Relaxed structures from a DFT study of a free-standing 0.74 nm diameter [100] nanowire of PtSi (Pnma); 16 atoms per repeat

They can include metastable forms, forms that only their symmetry keeps from distorting, and reference structures, such as a clean host or a free molecule. Many lattices were held, and may come from another functional.

A wire (8 Pt and 8 Si atoms), relaxed in PBEsol:
16
Lattice="5.6158 0 0 0 17.7 0 0 -8.85 15.3286" pbc="T F F"
Pt 2.803 3.993 4.913
Pt 0.047 4.483 4.898
Si 1.506 6.444 5.54
Si 4.495 2.486 5.639
Si 3.891 5.947 5.595
Si 1.387 3.953 6.77
Pt 5.481 5.805 7.481
Pt 2.85 2.289 7.59
Pt 0.042 2.287 7.738
Pt 2.673 5.807 7.848
Si 4.196 3.953 8.559
Si 1.688 2.486 9.689
Si 1.084 5.947 9.733
Si 4.315 6.443 9.788
Pt 5.612 3.993 10.417
Pt 2.856 4.483 10.431

A wire (8 Pt and 8 Si atoms), relaxed in r2SCAN:
16
Lattice="5.6158 0 0 0 17.7 0 0 -8.85 15.3286" pbc="T F F"
Pt 2.827 3.908 4.915
Pt 0.064 4.519 4.859
Si 1.529 6.446 5.541
Si 4.561 2.453 5.595
Si 3.86 5.881 5.579
Si 1.366 3.992 6.741
Pt 5.439 5.854 7.469
Pt 2.818 2.348 7.601
Pt 0.01 2.348 7.728
Pt 2.631 5.854 7.86
Si 4.174 3.992 8.588
Si 1.753 2.453 9.733
Si 1.052 5.882 9.75
Si 4.337 6.445 9.787
Pt 0.019 3.908 10.413
Pt 2.872 4.518 10.47
